Relaxed structures: PdCoO2 on AlGaAs2(001)

The contact is strained to fit the semiconductor's face, in one or more orientations, and the learned potential PET-MAD chose the terminations. DFT then relaxed each cell, with the semiconductor's middle held.

A periodic cell with two interfaces (Al25As40Co35Ga20O73Pd24), relaxed in r2SCAN:
217
Lattice="4.0147 4.0147 0 -12.0441 8.0294 0 5.7536 -1.6176 39.7326" pbc="T T T"
As -6.022 4.015 0
As -2.007 4.015 0
As 2.007 4.015 0
As -10.037 8.029 0
As -6.022 8.029 0
Al -2.007 2.007 1.411
Al 2.007 2.007 1.411
Al -6.022 6.022 1.411
Al -2.007 6.022 1.411
Al -6.022 10.037 1.411
As 0 2.007 2.822
As -8.029 6.022 2.822
As -4.015 6.022 2.822
As 0 6.022 2.822
As -8.029 10.037 2.822
Ga -4.015 4.015 4.245
Ga 0 4.015 4.245
Ga 4.015 4.015 4.245
Ga -8.029 8.029 4.245
Ga -4.015 8.029 4.245
As -1.998 4.003 5.64
As 2.008 4.019 5.668
As -10.032 8.021 5.676
As -6.019 8.041 5.685
As -2.027 8.025 5.658
Al -2.001 5.999 7.037
Al -2 2.021 7.069
Al 2.019 2.008 7.075
Al -6.086 6.013 7.072
Al -5.996 10.046 7.129
As -4.034 5.881 8.382
As 0.007 2.038 8.476
As -0.007 6.065 8.466
As -8.03 10.051 8.51
As -8.022 6.049 8.602
Ga -4.027 7.859 9.734
Ga 0.021 4.074 9.85
Ga 4.019 4.045 9.886
Ga -4.045 4.001 9.974
Ga -8.011 8.137 10.066
As -1.951 4.022 11.292
As 2.007 4.112 11.316
As -5.873 7.667 11.334
As -2.13 7.757 11.297
As 1.895 0.191 11.41
O -5.038 9.276 12.126
Al -1.661 2.099 12.742
Al 1.657 2.262 12.903
Al -3.342 9.135 12.87
Al -1.926 5.808 12.984
Al -6.144 10.369 13.045
O -0.033 2.061 13.752
O -3.319 5.373 14.14
O -6.231 5.937 14.149
O 2.565 1.385 14.226
O 1.942 3.869 14.221
O -0.787 4.733 14.151
O 1.336 6.573 14.18
O -1.409 7.194 14.2
O -4.008 8.054 14.241
O -6.745 8.828 14.234
O 4.682 3.24 14.273
O -8.811 6.676 14.282
Co 0.37 3.522 15.19
Co -2.28 4.177 15.215
Co -4.97 4.846 15.157
Co -5.647 7.565 15.184
Co 1.047 0.833 15.26
Co 3.074 2.84 15.302
Co 2.411 5.462 15.291
Co -0.261 6.169 15.253
Co -2.952 6.87 15.265
Co -8.308 8.26 15.25
Co -3.635 9.559 15.344
Co -6.298 10.222 15.432
O -4.553 6.392 16.142
O 1.461 2.4 16.197
O -1.166 3.031 16.174
O -3.83 3.741 16.165
O 3.547 4.381 16.244
O 0.858 5.019 16.208
O -1.826 5.713 16.207
O -7.176 7.139 16.206
O -2.454 8.424 16.21
O 2.199 -0.213 16.275
O 4.175 1.719 16.291
O -5.167 9.035 16.287
Pd 1.485 2.401 18.235
Pd -1.173 3.054 18.211
Pd -3.842 3.742 18.198
Pd 0.845 5.056 18.222
Pd -1.836 5.732 18.217
Pd -4.53 6.406 18.198
Pd -7.192 7.105 18.245
Pd -2.487 8.425 18.227
Pd 2.183 -0.251 18.281
Pd 4.178 1.727 18.291
Pd 3.529 4.395 18.259
Pd -5.177 9.068 18.282
O 1.505 2.395 20.24
O -1.174 3.068 20.217
O -3.852 3.742 20.204
O 3.515 4.401 20.25
O 0.832 5.077 20.22
O -1.846 5.747 20.214
O -4.523 6.424 20.215
O -2.521 8.43 20.226
O 2.171 -0.279 20.276
O 4.181 1.733 20.279
O -7.205 7.093 20.253
O -5.193 9.101 20.272
Co 2.628 1.274 21.241
Co -0.049 1.943 21.211
Co 4.637 3.28 21.247
Co 1.957 3.949 21.209
Co -0.72 4.62 21.196
Co -3.393 5.288 21.191
Co -6.068 5.959 21.211
Co 1.287 6.629 21.192
Co -1.385 7.296 21.189
Co -4.061 7.963 21.218
Co -4.729 10.641 21.248
Co -6.737 8.633 21.25
O 3.758 0.148 22.225
O 1.074 0.82 22.211
O 5.764 2.152 22.236
O 3.079 2.829 22.205
O 0.406 3.498 22.179
O -2.268 4.16 22.179
O -4.938 4.826 22.166
O 2.409 5.501 22.17
O -0.26 6.17 22.164
O -2.927 6.831 22.171
O -5.603 7.496 22.214
O -3.591 9.507 22.202
Pd 3.754 0.161 24.227
Pd 1.078 0.812 24.212
Pd 5.765 2.163 24.245
Pd 3.059 2.829 24.201
Pd 0.392 3.467 24.18
Pd -2.245 4.155 24.196
Pd -4.937 4.862 24.163
Pd 2.413 5.513 24.159
Pd -0.278 6.187 24.162
Pd -2.942 6.82 24.171
Pd -5.606 7.534 24.233
Pd -3.624 9.533 24.201
O 3.75 0.173 26.243
O 1.076 0.807 26.237
O 3.033 2.832 26.207
O 0.369 3.415 26.198
O -2.244 4.129 26.25
O -4.899 4.86 26.162
O 2.419 5.534 26.155
O -0.292 6.243 26.169
O -2.957 6.803 26.174
O -3.665 9.562 26.21
O 5.768 2.18 26.282
O -5.596 7.567 26.272
Co 0.833 5.041 26.989
Co -2.485 8.402 27.003
Co 3.501 4.383 27.123
Co 4.191 1.733 27.188
Co 1.518 2.348 27.216
Co -1.145 2.998 27.233
Co 6.219 3.733 27.234
Co -1.83 5.712 27.188
Co -4.464 6.376 27.206
Co -7.16 7.072 27.196
Al 0.196 7.745 27.25
Co -5.152 9.101 27.28
O 1.917 3.965 28.144
O 5.232 0.588 28.235
O -0.598 4.607 28.231
O -3.354 5.253 28.154
O -6.065 5.836 28.202
O 1.235 6.476 28.211
O -1.396 7.337 28.18
O -3.9 7.981 28.248
O 2.741 1.226 28.276
O -0.015 1.811 28.312
O 7.409 2.736 28.345
O 4.587 3.333 28.278
Al 0.853 4.999 29.277
Al -2.416 8.383 29.291
Al 3.857 0.182 29.488
Al 4.138 4.524 29.633
As 5.868 0.308 31.091
As -3.08 4.404 31.149
As 5.975 4.365 31.186
As 2.056 4.531 31.243
As -1.601 8.387 31.542
Ga 5.754 2.269 32.548
Ga 1.793 2.379 32.586
Ga -2.346 6.258 32.668
Ga -6.263 6.53 32.686
Ga 1.662 6.571 32.658
As -0.262 2.436 34.008
As 3.77 2.406 34.046
As 7.74 2.376 34.045
As -0.311 6.345 34.099
As -4.289 6.451 34.136
Al 3.746 0.39 35.477
Al -0.268 4.404 35.477
Al 3.746 4.404 35.477
Al -4.283 8.419 35.477
Al -0.268 8.419 35.477
As 5.754 0.39 36.888
As -2.276 4.404 36.888
As 1.739 4.404 36.888
As 5.754 4.404 36.888
As -2.276 8.419 36.888
Ga 1.739 2.397 38.31
Ga 5.754 2.397 38.31
Ga -6.29 6.412 38.31
Ga -2.276 6.412 38.31
Ga 1.739 6.412 38.31

A periodic cell with two interfaces (Al30As48Co42Ga24O87Pd28), relaxed in r2SCAN:
259
Lattice="4.0147 4.0147 0 -12.0441 12.0441 0 3.9711 -1.8172 39.5667" pbc="T T T"
As -2.007 4.015 0
As 2.007 4.015 0
As -6.022 8.029 0
As -2.007 8.029 0
As -10.037 12.044 0
As -6.022 12.044 0
Al 2.007 2.007 1.411
Al -2.007 6.022 1.411
Al 2.007 6.022 1.411
Al -6.022 10.037 1.411
Al -2.007 10.037 1.411
Al -6.022 14.051 1.411
As 0 2.007 2.822
As -4.015 6.022 2.822
As 0 6.022 2.822
As -8.029 10.037 2.822
As -4.015 10.037 2.822
As -8.029 14.051 2.822
Ga 0 4.015 4.245
Ga 4.015 4.015 4.245
Ga -4.015 8.029 4.245
Ga 0 8.029 4.245
Ga -8.029 12.044 4.245
Ga -4.015 12.044 4.245
As -2.009 3.994 5.648
As -2 8.014 5.631
As 2.009 3.983 5.671
As -6.028 8.048 5.667
As -10.034 12.038 5.688
As -6.022 12.063 5.682
Al -1.989 6.008 7.03
Al -1.993 10.019 7.018
Al 2.026 1.99 7.126
Al 1.991 5.999 7.056
Al -6.024 10.058 7.096
Al -6.031 14.058 7.131
As -3.998 6.001 8.408
As -3.964 9.957 8.441
As -0.036 1.995 8.475
As -0.018 6 8.466
As -8.023 10.061 8.546
As -8.024 14.056 8.6
Ga 0.006 8.04 9.825
Ga -3.883 11.977 9.805
Ga -0.076 3.989 9.885
Ga -3.974 7.943 9.875
Ga 3.925 4.072 9.976
Ga -8.081 12.037 10.054
As -2.088 3.968 11.328
As -5.932 7.901 11.348
As -1.951 8.022 11.275
As -5.832 11.826 11.25
As 1.871 0.266 11.42
As 1.852 4.162 11.369
O -5.512 13.432 11.889
Al -1.843 6.007 12.662
Al -5.302 9.854 12.733
Al 1.614 2.237 12.848
Al 1.448 6.074 12.939
Al -2.009 9.89 12.933
Al -6.066 14.546 13.091
O -3.694 9.545 13.721
O -0.34 5.781 13.751
O 0.283 2.659 14.106
O -2.912 6.418 14.075
O -2.409 3.497 14.218
O -5.613 7.22 14.241
O -1.059 8.676 14.197
O 2.725 1.937 14.253
O 4.799 3.82 14.281
O 2.141 4.917 14.277
O -6.14 10.204 14.25
O -8.789 11.043 14.285
O -4.156 12.261 14.35
O -6.708 13.24 14.296
Co -0.815 4.008 15.135
Co -4 7.731 15.127
Co -0.262 1.171 15.241
Co -3.426 4.909 15.162
Co -1.403 6.963 15.159
Co -4.566 10.676 15.248
Co -7.172 11.504 15.246
Co 2.293 0.3 15.308
Co 4.287 2.342 15.338
Co 1.724 3.208 15.293
Co -6.602 8.608 15.252
Co -5.149 13.487 15.345
Co 1.139 6.086 15.371
Co -2.016 9.793 15.392
O -1.82 5.293 16.063
O -4.973 8.98 16.123
O 1.276 1.593 16.224
O -1.272 2.467 16.197
O 3.245 3.641 16.249
O 0.654 4.447 16.198
O -4.4 6.177 16.158
O 0.083 7.395 16.183
O -2.486 8.118 16.152
O -7.575 9.9 16.224
O -5.632 11.863 16.235
O -8.19 12.743 16.241
O -3.05 11.07 16.251
O -6.203 14.787 16.285
Pd -1.861 5.281 18.139
Pd 1.273 1.566 18.241
Pd -1.312 2.429 18.209
Pd 0.678 4.416 18.217
Pd -4.456 6.15 18.17
Pd 0.099 7.338 18.194
Pd -2.474 8.124 18.175
Pd -5.016 8.992 18.17
Pd -7.608 9.885 18.235
Pd -3.059 11.057 18.235
Pd -5.631 11.875 18.242
Pd 3.257 3.597 18.253
Pd -8.193 12.727 18.252
Pd -6.207 14.77 18.273
O 1.263 1.539 20.242
O 3.267 3.55 20.249
O 0.693 4.404 20.214
O -1.89 5.265 20.162
O -4.483 6.136 20.172
O 2.693 6.411 20.215
O 0.117 7.278 20.185
O -2.47 8.146 20.17
O -5.06 9.012 20.185
O -7.64 9.87 20.237
O -3.054 11.024 20.213
O -5.631 11.88 20.239
O -8.206 12.729 20.254
O -6.201 14.739 20.264
Co -2.922 6.54 21.127
Co -5.504 7.407 21.149
Co -0.916 8.55 21.136
Co -3.499 9.412 21.145
Co 2.81 1.953 21.213
Co 0.229 2.812 21.187
Co -2.351 3.673 21.156
Co 4.817 3.961 21.216
Co 2.234 4.821 21.194
Co -0.343 5.679 21.151
Co -6.078 10.272 21.184
Co -8.659 11.131 21.216
Co -4.072 12.282 21.192
Co -6.654 13.139 21.217
O -0.805 4.088 22.127
O -3.379 4.948 22.103
O 1.199 6.096 22.142
O -1.375 6.949 22.089
O -3.941 7.807 22.094
O -6.522 8.669 22.14
O -1.942 9.816 22.094
O -4.516 10.671 22.133
O 2.355 0.355 22.181
O 4.362 2.362 22.183
O 1.776 3.225 22.163
O 3.783 5.235 22.164
O -7.098 11.533 22.18
O -5.096 13.543 22.173
Pd -0.818 4.043 24.127
Pd -3.415 4.929 24.107
Pd -1.372 6.913 24.077
Pd -3.983 7.8 24.088
Pd -6.54 8.699 24.142
Pd -1.943 9.827 24.08
Pd -4.522 10.661 24.125
Pd 2.356 0.335 24.178
Pd 4.36 2.329 24.18
Pd 1.782 3.204 24.16
Pd 3.778 5.208 24.164
Pd 1.199 6.079 24.153
Pd -7.111 11.536 24.189
Pd -5.089 13.53 24.172
O -0.838 4.014 26.138
O -3.457 4.914 26.128
O -1.367 6.888 26.068
O -4.032 7.784 26.09
O -1.945 9.827 26.07
O -4.531 10.65 26.138
O 2.366 0.325 26.194
O 4.359 2.297 26.205
O 1.798 3.192 26.178
O 3.78 5.197 26.174
O 1.194 6.065 26.192
O -6.546 8.722 26.172
O -7.111 11.533 26.236
O -5.061 13.522 26.185
Co -2.427 8.177 26.912
Co -1.885 5.332 27.008
Co -2.966 11.071 27.05
Co 1.307 1.602 27.133
Co 5.923 2.724 27.117
Co 3.345 3.598 27.106
Co 0.712 4.437 27.099
Co -4.452 6.189 27.103
Co 2.747 6.466 27.149
Co 0.123 7.31 27.113
Co -4.977 9.063 27.087
Co -5.511 11.922 27.085
Co 3.898 0.721 27.182
Co -7.573 9.924 27.195
O -0.976 8.543 28.013
O -3.363 9.429 28.043
O 0.344 2.887 28.133
O 4.941 3.992 28.109
O -0.414 5.634 28.145
O -2.841 6.694 28.078
O -5.501 7.534 28.117
O 1.726 7.779 28.119
O -3.906 12.319 28.128
O 3.337 -0.783 28.229
O 2.253 4.766 28.154
O -6.535 13.073 28.222
O 2.64 1.933 28.563
O -6.116 10.254 28.614
Al -2.395 8.503 29.324
Al 2.2 0.227 29.433
Al -1.523 4.766 29.411
Al -6.323 8.507 29.449
Al 1.989 3.546 29.471
Al -6.177 11.916 29.614
O -1.326 9.417 30.343
As 4.055 4.042 30.915
As 0.276 8.917 30.857
As 0.095 3.994 31.039
O -0.03 7.186 30.994
As -4.247 8.293 30.97
As -4.162 12.244 31.034
As 3.971 0.124 31.124
Ga -0.055 1.976 32.418
Ga 0.066 6.013 32.437
Ga -4.035 10.229 32.414
Ga 4.021 2.172 32.478
Ga -8.107 10.18 32.527
Ga -4.021 6.483 32.656
As 1.962 2.177 33.859
As 5.971 2.189 33.939
As -1.94 6.241 33.907
As 2.006 6.203 33.886
As -6.048 10.22 33.885
As -2.072 10.232 33.906
Al 1.964 0.19 35.311
Al -2.051 4.205 35.311
Al 1.964 4.205 35.311
Al -6.066 8.22 35.311
Al -2.051 8.22 35.311
Al -6.066 12.234 35.311
As 3.971 0.19 36.722
As -0.044 4.205 36.722
As 3.971 4.205 36.722
As -4.058 8.22 36.722
As -0.044 8.22 36.722
As -4.058 12.234 36.722
Ga -0.044 2.198 38.145
Ga 3.971 2.198 38.145
Ga -4.058 6.212 38.145
Ga -0.044 6.212 38.145
Ga -8.073 10.227 38.145
Ga -4.058 10.227 38.145
